Relaxed structures: Fm-3m Ar(100) on Pm-3m BaSnO3(100)

5 cells of Ar(100) on 4 of BaSnO3(100), with [031] along [010]; the film is strained by +0.8% and +0.8% in the plane and −1.1% along its normal. The learned potential PET-MAD placed the film on the substrate, for up to three pairs of terminations. DFT then relaxed up to 6 Å on each side of the interface, with the rest of the substrate held and the rest of the film rigid, and the same atoms of each slab alone.

The interface (Ar35Ba20O60Sn20), relaxed in r2SCAN+rVV10:
135
Lattice="8.2465 0 0 0 8.2465 0 0 0 51.2" pbc="T T F"
O 2.059 2.06 6.679
O 6.182 2.06 6.679
O 2.059 6.183 6.679
O 6.182 6.183 6.679
Ba 0.001 4.122 6.803
Ba 4.125 4.122 6.803
Ba 0.001 8.245 6.803
Ba 4.125 8.245 6.803
O 0 2.06 8.739
Sn 2.061 2.059 8.718
O 4.123 2.06 8.739
Sn 6.184 2.059 8.718
O 2.062 4.122 8.739
O 6.185 4.122 8.739
O 0 6.183 8.739
Sn 2.061 6.183 8.718
O 4.123 6.183 8.739
Sn 6.184 6.183 8.718
O 2.062 8.245 8.739
O 6.185 8.245 8.739
O 2.061 2.062 10.788
O 6.184 2.062 10.788
Ba 4.121 4.12 10.817
Ba 8.244 4.12 10.817
O 2.061 6.185 10.788
O 6.184 6.185 10.788
Ba 4.121 8.244 10.817
Ba 8.244 8.244 10.817
O 2.062 0 12.852
O 6.185 0 12.852
O 0 2.062 12.852
Sn 2.062 2.062 12.852
O 4.123 2.062 12.852
Sn 6.185 2.062 12.852
O 2.062 4.123 12.852
O 6.185 4.123 12.852
O 0 6.185 12.852
Sn 2.062 6.185 12.852
O 4.123 6.185 12.852
Sn 6.185 6.185 12.852
Ba 0 0 14.913
Ba 4.123 0 14.913
O 2.062 2.062 14.913
O 6.185 2.062 14.913
Ba 0 4.123 14.913
Ba 4.123 4.123 14.913
O 2.062 6.185 14.913
O 6.185 6.185 14.913
O 2.062 0 16.975
O 6.185 0 16.975
O 0 2.062 16.975
Sn 2.062 2.062 16.975
O 4.123 2.062 16.975
Sn 6.185 2.062 16.975
O 2.062 4.123 16.975
O 6.185 4.123 16.975
O 0 6.185 16.975
Sn 2.062 6.185 16.975
O 4.123 6.185 16.975
Sn 6.185 6.185 16.975
Ba 0 0 19.037
Ba 4.123 0 19.037
O 2.062 2.062 19.037
O 6.185 2.062 19.037
Ba 0 4.123 19.037
Ba 4.123 4.123 19.037
O 2.062 6.185 19.037
O 6.185 6.185 19.037
O 2.064 0.001 21.099
O 6.184 0.001 21.101
O 0 2.06 21.101
Sn 2.062 2.062 21.093
O 4.124 2.064 21.101
Sn 6.185 2.062 21.094
O 2.061 4.123 21.099
O 6.187 4.123 21.101
O 0 6.187 21.099
Sn 2.062 6.185 21.092
O 4.124 6.184 21.099
Sn 6.185 6.185 21.093
Ba 0 0.001 23.202
Ba 4.125 0.001 23.202
O 2.063 2.061 23.157
O 6.185 2.062 23.162
Ba 0 4.123 23.202
Ba 4.125 4.123 23.202
O 2.062 6.186 23.153
O 6.186 6.185 23.157
O 2.05 0 25.185
O 6.194 -0.001 25.204
O 0.002 2.071 25.203
Sn 2.063 2.062 25.177
O 4.123 2.054 25.204
Sn 6.186 2.062 25.184
O 2.076 4.125 25.181
O 6.178 4.125 25.203
O 0.002 6.172 25.183
Sn 2.063 6.185 25.171
O 4.123 6.198 25.184
Sn 6.186 6.185 25.177
Ar 3.147 0.297 28.431
Ar 1.031 3.816 28.41
Ar 4.454 5.117 28.421
Ar 7.969 7.226 28.423
Ar 6.216 2.052 28.516
Ar 0.526 1.261 31.141
Ar 2.138 6.165 31.129
Ar 3.782 2.837 31.168
Ar 7.057 4.54 31.16
Ar 5.478 7.795 31.151
Ar 2.978 0.395 33.729
Ar 6.277 2.044 33.729
Ar 1.329 3.693 33.729
Ar 4.627 5.343 33.729
Ar 7.926 6.992 33.729
Ar 0.504 1.219 36.288
Ar 3.803 2.869 36.288
Ar 7.101 4.518 36.288
Ar 2.153 6.167 36.288
Ar 5.452 7.817 36.288
Ar 2.978 0.395 38.846
Ar 6.277 2.044 38.846
Ar 1.329 3.693 38.846
Ar 4.627 5.343 38.846
Ar 7.926 6.992 38.846
Ar 0.489 1.202 41.537
Ar 3.787 2.852 41.537
Ar 7.086 4.501 41.537
Ar 2.138 6.15 41.537
Ar 5.437 7.8 41.537
Ar 2.947 0.369 44.25
Ar 6.246 2.019 44.25
Ar 1.298 3.668 44.25
Ar 4.596 5.317 44.25
Ar 7.895 6.967 44.25

The strained slab of Fm-3m Ar(100) alone (Ar35), relaxed in r2SCAN+rVV10:
35
Lattice="8.2465 0 0 0 8.2465 0 0 0 30.24" pbc="T T F"
Ar 3.018 0.385 7.157
Ar 6.317 2.034 7.157
Ar 1.369 3.684 7.157
Ar 4.667 5.333 7.157
Ar 7.966 6.982 7.157
Ar 0.56 1.218 9.871
Ar 3.859 2.868 9.871
Ar 7.157 4.517 9.871
Ar 2.209 6.166 9.871
Ar 5.508 7.816 9.871
Ar 3.05 0.41 12.562
Ar 6.348 2.059 12.562
Ar 1.4 3.708 12.562
Ar 4.699 5.358 12.562
Ar 7.997 7.007 12.562
Ar 0.576 1.235 15.121
Ar 3.874 2.884 15.121
Ar 7.173 4.533 15.121
Ar 2.225 6.183 15.121
Ar 5.524 7.832 15.121
Ar 3.05 0.41 17.679
Ar 6.348 2.059 17.679
Ar 1.4 3.708 17.679
Ar 4.699 5.358 17.679
Ar 7.997 7.007 17.679
Ar 0.56 1.218 20.37
Ar 3.859 2.867 20.37
Ar 7.158 4.516 20.37
Ar 2.21 6.166 20.37
Ar 5.508 7.815 20.37
Ar 3.019 0.385 23.083
Ar 6.317 2.034 23.083
Ar 1.369 3.683 23.083
Ar 4.668 5.333 23.083
Ar 7.967 6.982 23.083

The interface (Ar35Ba20O60Sn20), relaxed in r2SCAN+rVV10:
135
Lattice="8.2465 0 0 0 8.2465 0 0 0 51.2" pbc="T T F"
Sn 2.06 2.06 6.722
O 4.122 2.059 6.704
Sn 6.183 2.06 6.722
O 8.245 2.059 6.704
O 2.064 4.122 6.703
O 6.187 4.122 6.703
Sn 2.06 6.184 6.722
O 4.122 6.182 6.704
Sn 6.183 6.184 6.722
O 8.245 6.182 6.704
O 2.064 8.245 6.703
O 6.187 8.245 6.703
O 2.062 2.061 8.748
O 6.185 2.061 8.748
Ba 4.122 4.12 8.695
Ba 8.245 4.12 8.695
O 2.062 6.184 8.748
O 6.185 6.184 8.748
Ba 4.122 8.243 8.695
Ba 8.245 8.243 8.695
O 0.001 2.061 10.804
Sn 2.062 2.06 10.81
O 4.124 2.061 10.804
Sn 6.186 2.06 10.81
O 2.064 4.122 10.805
O 6.187 4.122 10.805
O 0.001 6.184 10.804
Sn 2.062 6.183 10.81
O 4.124 6.184 10.804
Sn 6.186 6.183 10.81
O 2.064 8.245 10.805
O 6.187 8.245 10.805
Ba 0 0 12.865
Ba 4.123 0 12.865
O 2.062 2.062 12.865
O 6.185 2.062 12.865
Ba 0 4.123 12.865
Ba 4.123 4.123 12.865
O 2.062 6.185 12.865
O 6.185 6.185 12.865
O 2.062 0 14.926
O 6.185 0 14.926
O 0 2.062 14.926
Sn 2.062 2.062 14.926
O 4.123 2.062 14.926
Sn 6.185 2.062 14.926
O 2.062 4.123 14.926
O 6.185 4.123 14.926
O 0 6.185 14.926
Sn 2.062 6.185 14.926
O 4.123 6.185 14.926
Sn 6.185 6.185 14.926
Ba 0 0 16.988
Ba 4.123 0 16.988
O 2.062 2.062 16.988
O 6.185 2.062 16.988
Ba 0 4.123 16.988
Ba 4.123 4.123 16.988
O 2.062 6.185 16.988
O 6.185 6.185 16.988
O 2.062 0 19.05
O 6.185 0 19.05
O 0 2.062 19.05
Sn 2.062 2.062 19.05
O 4.123 2.062 19.05
Sn 6.185 2.062 19.05
O 2.062 4.123 19.05
O 6.185 4.123 19.05
O 0 6.185 19.05
Sn 2.062 6.185 19.05
O 4.123 6.185 19.05
Sn 6.185 6.185 19.05
Ba 0 0 21.09
Ba 4.124 0 21.09
O 2.061 2.061 21.111
O 6.186 2.064 21.111
Ba 0 4.124 21.091
Ba 4.124 4.124 21.09
O 2.063 6.186 21.111
O 6.185 6.184 21.111
O 2.066 0 23.163
O 6.182 0.001 23.16
O 0 2.059 23.165
Sn 2.061 2.062 23.19
O 4.124 2.068 23.16
Sn 6.185 2.063 23.191
O 2.057 4.123 23.16
O 6.19 4.124 23.166
O 0.001 6.189 23.161
Sn 2.062 6.185 23.19
O 4.125 6.181 23.163
Sn 6.186 6.186 23.191
Ba 4.124 0.004 25.094
Ba 0.002 4.124 25.102
Ba 4.124 4.123 25.099
Ba 8.245 8.244 25.1
O 2.065 2.065 25.227
O 6.184 2.061 25.23
O 2.06 6.181 25.228
O 6.19 6.188 25.23
Ar 6.025 4.449 28.546
Ar 2.746 2.821 28.596
Ar 0.99 6.12 28.587
Ar 7.638 1.174 28.668
Ar 4.352 7.734 28.684
Ar 1.896 0.345 31.282
Ar 5.201 2.006 31.29
Ar 0.26 3.65 31.266
Ar 3.544 5.284 31.269
Ar 6.842 6.925 31.291
Ar 7.676 1.172 33.884
Ar 2.728 2.822 33.884
Ar 6.027 4.471 33.884
Ar 1.079 6.12 33.884
Ar 4.378 7.769 33.884
Ar 1.904 0.348 36.443
Ar 5.202 1.997 36.443
Ar 0.254 3.646 36.443
Ar 3.553 5.295 36.443
Ar 6.852 6.945 36.443
Ar 7.676 1.172 39.001
Ar 2.728 2.822 39.001
Ar 6.027 4.471 39.001
Ar 1.079 6.12 39.001
Ar 4.378 7.769 39.001
Ar 1.889 0.331 41.692
Ar 5.187 1.98 41.692
Ar 0.239 3.629 41.692
Ar 3.538 5.279 41.692
Ar 6.837 6.928 41.692
Ar 7.646 1.147 44.405
Ar 2.698 2.796 44.405
Ar 5.996 4.446 44.405
Ar 1.048 6.095 44.405
Ar 4.347 7.744 44.405
